Relaxed crystal structures

Cu2Au2TiO4 (R-3m), relaxed in r2SCAN+U:
{"group": "R-3m", "cell": {"a": 3.089, "c": 42.34}, "sites": [["Cu", "6c", 0, 0, 0.4087], ["Au", "6c", 0, 0, 0.1923], ["Ti", "3a", 0, 0, 0], ["O", "6c", 0, 0, 0.2469], ["O", "6c", 0, 0, 0.3557]]}

Cu2Au2TiO4 (P42/n), relaxed in r2SCAN+U:
{"group": "P4_2/n", "origin": 2, "cell": {"a": 5.89, "c": 9.378}, "sites": [["Ti", "2a", 0.25, 0.25, 0.25], ["Cu", "4c", 0, 0, 0], ["Au", "4d", 0, 0, 0.5], ["O", "8g", 0.0001, 0.2277, 0.1331]]}

Cu2Au2TiO4 (P2/m), relaxed in r2SCAN+U:
{"group": "P2/m", "cell": {"a": 5.288, "b": 2.938, "c": 14.528, "beta": 88.82}, "sites": [["Cu", "1a", 0, 0, 0], ["Cu", "1e", 0.5, 0.5, 0], ["O", "2m", 0.0115, 0, 0.1266], ["O", "2n", 0.4624, 0.5, 0.1226], ["Ti", "2m", 0.335, 0, 0.2026], ["Cu", "2n", 0.8362, 0.5, 0.1937], ["O", "2m", 0.6615, 0, 0.261], ["O", "2n", 0.2013, 0.5, 0.2736], ["Au", "2m", 0.6896, 0, 0.4147], ["Au", "2n", 0.1926, 0.5, 0.4288]]}

Cu2Au2TiO4 (P21/m), relaxed in r2SCAN+U:
{"group": "P2_1/m", "cell": {"a": 5.074, "b": 2.92, "c": 59.339, "beta": 89.53}, "sites": [["Ti", "2e", 0.0651, 0.75, 0.022], ["Ti", "2e", 0.5609, 0.25, 0.0573], ["Ti", "2e", 0.0542, 0.75, 0.0954], ["Ti", "2e", 0.5519, 0.25, 0.131], ["O", "2e", 0.1953, 0.25, 0.0047], ["O", "2e", 0.8557, 0.25, 0.0367], ["O", "2e", 0.3651, 0.75, 0.0418], ["O", "2e", 0.7102, 0.75, 0.0734], ["O", "2e", 0.2109, 0.25, 0.0793], ["O", "2e", 0.8544, 0.25, 0.1102], ["O", "2e", 0.3483, 0.75, 0.1167], ["O", "2e", 0.7191, 0.75, 0.1466], ["O", "2e", 0.2767, 0.25, 0.1584], ["O", "2e", 0.6264, 0.25, 0.1897], ["O", "2e", 0.0832, 0.25, 0.2044], ["O", "2e", 0.4259, 0.25, 0.2353], ["O", "2e", 0.8818, 0.25, 0.251], ["O", "2e", 0.2257, 0.25, 0.2809], ["O", "2e", 0.6875, 0.25, 0.2977], ["O", "2e", 0.0461, 0.25, 0.3267], ["Cu", "2e", 0.9446, 0.25, 0.1726], ["Cu", "2e", 0.4349, 0.75, 0.1757], ["Cu", "2e", 0.7562, 0.25, 0.2201], ["Cu", "2e", 0.2543, 0.75, 0.2198], ["Cu", "2e", 0.5544, 0.25, 0.2666], ["Cu", "2e", 0.0584, 0.75, 0.2659], ["Cu", "2e", 0.3782, 0.25, 0.3147], ["Cu", "2e", 0.8655, 0.75, 0.3125], ["Au", "2e", 0.0059, 0.25, 0.3635], ["Au", "2e", 0.5132, 0.75, 0.3546], ["Au", "2e", 0.4076, 0.25, 0.3975], ["Au", "2e", 0.8962, 0.75, 0.402], ["Au", "2e", 0.7456, 0.25, 0.4407], ["Au", "2e", 0.2552, 0.75, 0.4394], ["Au", "2e", 0.0849, 0.25, 0.4798], ["Au", "2e", 0.5841, 0.75, 0.4803]]}

Cu2Au2TiO4 (P21), relaxed in r2SCAN+U:
{"group": "P2_1", "cell": {"a": 4.832, "b": 3.03, "c": 60.371, "beta": 87.45}, "sites": [["O", "2a", 0.25, -0.0177, 0], ["O", "2a", 0.2109, -0.0499, 0.0437], ["O", "2a", 0.711, 0.4502, 0.0437], ["O", "2a", 0.172, -0.0185, 0.0873], ["O", "2a", 0.6719, 0.4828, 0.0875], ["O", "2a", 0.1372, -0.0358, 0.1308], ["O", "2a", 0.6293, 0.4392, 0.1315], ["O", "2a", 0.0662, 1.0174, 0.1734], ["O", "2a", 0.6083, 0.5226, 0.177], ["O", "2a", 0.9348, 0.5276, 0.2106], ["O", "2a", 0.4301, 0.0283, 0.2155], ["O", "2a", 0.0648, 0.0263, 0.2467], ["O", "2a", 0.5651, 0.5279, 0.2526], ["O", "2a", 0.9154, 0.5273, 0.2834], ["O", "2a", 0.4343, 0.0272, 0.2896], ["O", "2a", 0.0936, 0.0272, 0.3203], ["Cu", "2a", 0.4805, 0.7162, 0.0218], ["Cu", "2a", 0.9804, 0.2162, 0.0218], ["Cu", "2a", 0.4414, 0.2163, 0.0656], ["Cu", "2a", 0.9414, 0.716, 0.0655], ["Cu", "2a", 0.4037, 0.7187, 0.1094], ["Cu", "2a", 0.9016, 0.2146, 0.1091], ["Cu", "2a", 0.3556, 0.2534, 0.1543], ["Cu", "2a", 0.8656, 0.714, 0.1517], ["Ti", "2a", 0.7779, 0.0545, 0.1943], ["Ti", "2a", 0.2407, 0.543, 0.2302], ["Ti", "2a", 0.7213, 0.0283, 0.2669], ["Ti", "2a", 0.1917, 0.5274, 0.3029], ["Au", "2a", 0.0425, 1.0277, 0.3612], ["Au", "2a", 0.5439, 0.5277, 0.3621], ["Au", "2a", 0.6761, 1.0276, 0.4014], ["Au", "2a", 0.1729, 0.5276, 0.401], ["Au", "2a", 0.3054, 1.0276, 0.4403], ["Au", "2a", 0.8051, 0.5276, 0.4408], ["Au", "2a", 0.9356, 1.0276, 0.4802], ["Au", "2a", 0.4343, 0.5276, 0.4802]]}

Cu2Au2TiO4 (P-1), relaxed in r2SCAN+U:
{"group": "P-1", "cell": {"a": 2.913, "b": 5.144, "c": 29.921, "alpha": 89.28, "beta": 87.03, "gamma": 88.41}, "sites": [["Cu", "2i", -0.0035, 0.3731, 0.2025], ["Cu", "2i", 0.1192, 0.168, 0.2919], ["Cu", "2i", 0.3711, 0.3334, 0.7093], ["Cu", "2i", 0.4402, 0.1276, 0.8057], ["Au", "2i", 0.0305, 0.2732, 0.4446], ["Au", "2i", 0.0472, 0.7892, 0.3949], ["Au", "2i", 0.4295, 0.6884, 0.636], ["Au", "2i", 0.49, 0.2407, 0.5253], ["Ti", "2i", 0.203, 0.4425, 0.113], ["Ti", "2i", 0.2717, 0.0537, 0.956], ["O", "2i", 0.0222, 0.0346, 0.2269], ["O", "2i", 0.1085, 0.8469, 0.3188], ["O", "2i", 0.0972, 0.6834, 0.1673], ["O", "2i", 0.1513, 0.485, 0.2615], ["O", "2i", 0.2108, 0.1487, 0.0723], ["O", "2i", 0.2538, 0.8085, 0.0102], ["O", "2i", 0.2973, 0.354, 0.9155], ["O", "2i", 0.3128, 0.7197, 0.8543]]}
